Relaxed structures: Ge/GaAs0.75P0.125Sb0.125 on GaAs(110)

Each layer is strained to the substrate's lattice, and an alloy is one quasirandom cell.

Bulk GaAs0.75P0.125Sb0.125, strained in its (110) plane (12 As, 16 Ga, 2 P and 2 Sb atoms), relaxed in r2SCAN+rVV10:
32
Lattice="7.9917 0 0 0 11.302 0 0 0 8.0622" pbc="T T T"
As 1.989 4.272 1.012
As 6.001 4.273 1.024
Ga 0.004 5.68 1.023
Ga 3.987 5.693 0.964
As 1.99 9.846 1.014
As 6.003 9.848 1.015
Ga 0.025 11.282 1.003
Ga 3.975 11.216 1.092
Ga 5.988 2.757 2.94
As 0.024 1.395 3.014
As 3.967 1.395 3.013
As 0.02 7.076 3.017
As 3.973 7.069 3.019
Ga 6.003 8.448 3.031
Ga 1.986 8.478 3.009
Ga 1.998 2.88 3.062
P 1.988 4.283 5.028
Sb 5.998 4.267 5.032
Ga 0.125 5.716 5.025
As 1.99 9.848 5.033
As 6.001 9.849 5.031
Ga 3.996 11.228 4.951
Ga 0.001 11.292 5.042
Ga 3.868 5.728 5.086
Ga 1.919 2.952 7.005
Ga 5.944 8.432 7.045
As 0.039 1.397 7.062
Sb 3.977 1.401 7.061
Ga 6.095 2.83 7.15
As 0.017 7.075 7.061
P 3.97 7.072 7.061
Ga 2.041 8.459 7.07

A superlattice of the two layers (24 As, 32 Ga, 64 Ge, 4 P and 4 Sb atoms), relaxed in r2SCAN:
128
Lattice="7.9917 0 0 0 11.302 0 0 0 32.1117" pbc="T T T"
Ge 1.978 4.31 0.937
Ge 3.991 5.716 0.947
Ge 6.011 4.31 1.003
Ge 0.003 5.726 1.043
Ge 1.995 9.869 1.008
Ge 5.998 9.872 0.956
Ge 0.014 11.299 1.011
Ge 3.987 11.244 1.15
Ge 3.998 1.499 3.025
Ge 7.986 1.499 2.963
Ge 1.999 2.914 2.961
Ge 5.99 2.925 3.015
Ge 4 7.145 2.963
Ge 7.986 7.148 3.028
Ge 1.99 8.54 3.038
Ge 6 8.559 3.012
Ge 3.992 0.091 5.022
Ge 7.991 0.088 4.978
Ge 1.998 4.302 4.987
Ge 5.99 4.304 5.026
Ge 3.996 5.72 4.967
Ge 7.988 5.71 5.003
Ge 1.999 9.975 5.014
Ge 5.989 9.977 5.005
Ge 3.992 1.493 7.018
Ge 7.99 1.491 6.989
Ge 1.996 2.906 7.003
Ge 5.99 2.9 7.021
Ge 3.992 7.141 6.973
Ge 7.99 7.141 6.992
Ge 1.994 8.558 7.007
Ge 5.992 8.557 7.001
Ge 3.992 0.074 9.004
Ge 7.991 0.077 8.99
Ge 1.995 4.32 9.006
Ge 5.992 4.32 9.009
Ge 3.994 5.734 8.985
Ge 7.989 5.734 8.995
Ge 1.995 9.964 9.009
Ge 5.991 9.964 9.009
Ge 3.992 1.489 10.993
Ge 7.99 1.488 10.992
Ge 1.996 2.906 11.014
Ge 5.991 2.901 11.002
Ge 3.992 7.141 10.992
Ge 7.991 7.141 10.993
Ge 1.995 8.554 11.008
Ge 5.992 8.553 11.014
Ge 0 0.084 12.998
Ge 3.992 0.083 12.987
Ge 1.996 4.325 13.022
Ge 5.992 4.327 12.989
Ge 3.996 5.739 13
Ge 7.988 5.738 12.993
Ge 1.996 9.968 13.006
Ge 5.992 9.973 13.015
Ge 5.992 2.856 14.94
Ge 4.001 1.443 15.007
Ge 7.985 1.441 15.031
Ge 1.998 2.845 14.988
Ge 4 7.084 15.045
Ge 7.985 7.083 15.029
Ge 1.995 8.485 14.96
Ge 5.993 8.505 14.986
Ga 3.987 11.28 16.937
As 5.992 4.178 16.996
Ga 0.001 5.612 16.972
Ga 3.994 5.621 17.004
As 2 9.856 16.986
As 5.991 9.85 17.045
Ga 0.007 11.28 16.98
As 1.998 4.188 17.052
Ga 5.991 2.653 18.914
As 0.031 1.311 19.04
As 3.962 1.309 18.98
As 0.029 6.998 18.983
As 3.969 6.993 19.044
Ga 1.995 8.418 18.966
Ga 6 8.365 19.016
Ga 1.999 2.792 19.089
Ga 3.998 11.142 20.919
P 1.989 4.22 21.026
Sb 6.002 4.203 20.986
Ga 0.129 5.657 21.008
As 1.99 9.767 21.007
As 6.005 9.766 21.016
Ga 0.002 11.208 21.048
Ga 3.87 5.66 21.102
Sb 3.982 1.325 23.028
Ga 1.923 2.876 22.986
As 0.019 7.004 23.049
Ga 2.044 8.383 23.048
Ga 5.946 8.357 23.032
As 0.042 1.322 23.054
Ga 6.101 2.758 23.109
P 3.974 7 23.065
As 1.991 4.196 25.046
Ga 3.99 5.615 25.013
As 6.003 4.195 25.052
Ga 0.007 5.602 25.065
As 1.992 9.773 25.051
As 6.003 9.778 25.051
Ga 3.977 11.146 25.132
Ga 0.026 11.208 25.054
Ga 5.99 2.685 26.972
Ga 1.99 8.398 27.042
As 0.024 1.324 27.058
As 3.97 1.321 27.06
Ga 2 2.803 27.084
As 0.02 6.998 27.062
As 3.977 6.99 27.061
Ga 6.003 8.372 27.057
P 1.99 4.201 29.035
Ga 3.998 11.148 29.001
Sb 5.997 4.174 29.082
Ga 0.123 5.626 29.068
Ga 3.87 5.641 29.121
As 1.992 9.77 29.059
As 6.002 9.769 29.05
Ga 0.001 11.205 29.071
Ga 1.911 2.935 31.044
As 0.04 1.348 31.071
Sb 3.974 1.366 31.1
As 0.024 7.049 31.079
P 3.966 7.03 31.069
Ga 5.938 8.405 31.097
Ga 2.051 8.451 31.141
Ga 6.104 2.79 31.249
